Relaxed surfaces of GeI2 (P63mc)

Miller indices refer to the conventional cell with roughly a = 4.2 Å, c = 13.8 Å. A slab's termination, or an adsorbate's site, needn't be the most stable one. Unless it was free, the lattice is the bulk crystal's, which may come from another functional.

A (0001) slab (2 Ge and 4 I atoms), relaxed in r2SCAN+rVV10 with the first 2 atoms held:
6
Lattice="4.1701 0 0 -2.0851 3.6114 0 0 0 24.5208" pbc="T T F"
I 0 0 10.624
I 2.085 1.204 13.896
I 0 2.408 7.078
Ge 2.085 1.204 8.849
Ge 0 2.408 15.671
I 0 0 17.441

A (10-10) slab (10 Ge and 20 I atoms), relaxed in r2SCAN+rVV10:
30
Lattice="4.1701 0 0 0 13.5128 0 0 0 32.3371" pbc="T T F"
I 0 1.71 6.906
Ge 2.085 0.18 8.148
I 2.085 5.104 8.173
I 0 11.732 9.438
Ge 0 6.584 9.47
I 2.085 1.698 10.474
I 2.085 8.506 10.787
I 0 5.02 11.771
Ge 0 13.385 11.769
Ge 2.085 6.864 13.089
I 2.085 11.758 13.076
I 0 1.749 14.236
I 0 8.504 14.368
Ge 2.085 0.004 15.494
I 2.085 5.03 15.608
I 0 11.786 16.729
Ge 0 6.76 16.843
I 2.085 1.748 17.969
I 2.085 8.506 18.101
Ge 0 0.108 19.248
I 0 5.002 19.261
Ge 2.085 6.628 20.568
I 2.085 11.776 20.566
I 0 1.75 21.55
I 0 8.454 21.864
I 2.085 4.976 22.899
Ge 2.085 13.34 22.867
Ge 0 6.936 24.189
I 0 11.86 24.164
I 2.085 8.466 25.431

A (10-13) slab (10 Ge and 20 I atoms), relaxed in r2SCAN+rVV10 with the first 13 atoms held:
30
Lattice="4.1701 0 0 2.0851 17.3199 0 0 0 30.0781" pbc="T T F"
Ge 4.17 14.307 12.456
I 4.17 3.159 12.775
Ge 2.085 5.271 12.925
I 4.17 7.384 13.076
I 4.17 11.442 13.245
I 2.085 14.914 14.485
Ge 2.085 12.048 15.273
I 2.085 0.9 15.593
Ge 4.17 3.012 15.743
I 2.085 5.124 15.894
I 2.085 9.183 16.062
I 4.17 12.655 17.303
Ge 4.17 9.789 18.091
I 4.17 7.449 7.07
I 4.17 11.779 7.207
Ge 2.085 9.814 7.255
I 4.18 15.944 7.508
Ge 2.09 16.364 9.444
I 2.085 5.257 9.869
Ge 4.17 7.332 9.891
I 2.085 9.601 10.019
I 2.087 13.707 10.31
I 4.183 17.102 11.641
Ge 2.097 0.65 18.403
I 2.075 15.978 18.462
I 4.159 2.909 18.667
I 4.173 7.048 19.016
I 2.086 10.509 20.202
Ge 2.086 7.901 21.191
I 4.172 8.462 23.09

A (10-12) slab (10 Ge and 20 I atoms), relaxed in r2SCAN+rVV10 with the first 13 atoms held:
30
Lattice="4.1701 0 0 0 15.3221 0 0 0 30.7858" pbc="T T F"
Ge 2.085 3.12 12.208
I 2.085 0.45 13.51
I 0 4.09 14.091
I 2.085 11.751 14.091
Ge 0 9.647 14.331
I 2.085 7.543 14.572
Ge 0 1.418 15.393
I 0 14.069 16.695
I 2.085 2.388 17.276
I 0 10.049 17.276
Ge 2.085 7.944 17.516
I 0 5.841 17.757
Ge 2.085 15.038 18.578
I 2.085 3.797 7.03
I 2.085 14.992 7.476
Ge 0 13.072 7.911
I 2.085 10.716 8.178
Ge 0 4.575 8.852
I 0 2.132 10.21
I 0 13.414 10.661
I 2.085 5.697 10.871
Ge 2.085 11.161 10.972
I 0 9.135 11.332
I 2.085 12.492 19.943
I 2.085 8.389 20.41
I 0 0.742 20.538
Ge 0 6.124 20.568
I 2.085 4.184 21.007
Ge 0 13.671 21.954
I 2.085 14.577 23.719

A (0001) slab (4 Ge and 8 I atoms), relaxed in r2SCAN+rVV10 with the first 6 atoms held:
12
Lattice="4.1701 0 0 -2.0851 3.6114 0 0 0 38.0337" pbc="T T F"
I 2.085 1.204 13.896
Ge 0 2.408 15.638
I 0 0 17.381
I 0 2.408 20.653
Ge 2.085 1.204 22.394
I 0 0 24.137
I 0 2.408 6.922
Ge 2.085 1.204 8.692
I 0 0 10.462
I 2.085 1.204 27.571
Ge 0 2.408 29.341
I 0 0 31.11
